Relaxed point defects in Li3N (Pm-3m)

Each is one defect in a periodic cell, named by the atoms that it adds and removes. Nearby atoms may have rearranged, and its site needn't be the most stable one. Unless it was free, the lattice is the bulk crystal's, which may come from another functional.

One interstitial H atom (HLi78N26, charge +1), loosely relaxed in r2SCAN:
105
Lattice="11.5854 3.8618 0 0 11.5854 -3.8618 3.8618 0 11.5854" pbc="T T T"
Li 1.955 7.716 -1.956
Li 5.777 7.747 -1.931
N 1.906 9.638 -1.895
Li 3.847 9.678 -1.91
N 5.773 9.685 -1.922
Li 7.709 9.656 -1.927
N 9.644 9.65 -1.93
Li 11.577 9.661 -1.934
Li 5.773 11.612 -1.924
Li 9.621 11.572 -1.923
Li 11.562 13.404 -1.926
Li 7.739 13.494 -1.939
N 9.651 13.504 -1.923
Li 1.736 11.475 -1.72
Li 1.726 2.163 -0.113
Li 5.785 1.958 0.019
Li 1.936 5.801 -0.016
Li 5.8 5.821 -0.005
Li 9.651 5.786 -0.024
Li 1.931 9.539 0.037
Li 5.79 9.677 0.011
Li 9.652 9.652 0.001
Li 9.667 13.514 0.014
H 2.556 1.296 1.288
N 1.966 1.904 1.899
Li 9.647 3.846 1.934
Li 1.941 3.893 1.933
Li 5.911 3.904 1.934
N 1.947 5.756 1.93
Li 3.893 5.804 1.924
N 5.825 5.819 1.929
Li 7.752 5.842 1.924
N 9.696 5.791 1.921
Li 11.561 5.773 1.918
Li 5.807 7.75 1.937
Li 9.669 7.734 1.933
N 5.799 9.674 1.945
Li 7.73 9.672 1.941
N 9.665 9.655 1.934
Li 11.587 9.672 1.928
Li 1.934 11.558 1.943
Li 5.801 11.597 1.929
Li 9.65 11.589 1.941
N 9.66 13.519 1.947
N 5.816 1.972 1.96
Li 1.945 7.7 1.975
N 1.935 9.627 1.951
Li 3.87 9.66 1.951
Li 11.586 13.51 1.954
Li 3.976 2.143 2.117
Li 1.958 1.914 3.892
Li 5.899 1.945 3.89
Li 1.937 5.79 3.872
Li 5.801 5.823 3.862
Li 9.646 5.793 3.866
Li 5.797 9.687 3.88
Li 9.659 9.66 3.87
Li 9.65 13.524 3.882
Li 13.516 13.503 3.882
Li 3.88 1.932 5.808
N 5.806 1.944 5.8
Li 7.739 1.944 5.821
Li 5.794 3.882 5.788
Li 9.659 3.865 5.802
Li 3.865 5.804 5.791
N 5.795 5.816 5.787
Li 7.726 5.806 5.798
N 9.66 5.799 5.788
Li 11.58 5.795 5.787
N 13.521 5.78 5.757
Li 9.656 7.735 5.796
Li 13.521 7.725 5.805
Li 5.794 7.751 5.792
N 13.519 9.648 5.791
Li 3.858 9.672 5.808
N 5.792 9.686 5.819
Li 7.725 9.671 5.804
N 9.654 9.666 5.799
Li 11.583 9.66 5.795
Li 5.79 11.613 5.823
Li 9.644 11.598 5.806
Li 13.516 11.584 5.811
N 9.636 13.533 5.817
Li 11.574 13.515 5.809
N 13.508 13.514 5.805
Li 5.828 1.919 7.713
Li 5.79 5.837 7.708
Li 9.645 5.807 7.723
Li 13.474 5.783 7.702
Li 5.791 9.681 7.747
Li 9.646 9.674 7.73
Li 13.511 9.656 7.725
Li 13.518 13.511 7.729
Li 3.832 1.926 9.539
Li 5.785 3.894 9.531
N 5.764 1.967 9.637
N 5.791 5.804 9.641
Li 11.573 5.808 9.645
N 13.504 5.789 9.629
Li 7.708 1.955 9.68
Li 9.656 3.879 9.661
Li 13.497 3.856 9.657
Li 7.725 5.791 9.65
N 9.65 5.813 9.653
Li 13.511 7.724 9.653
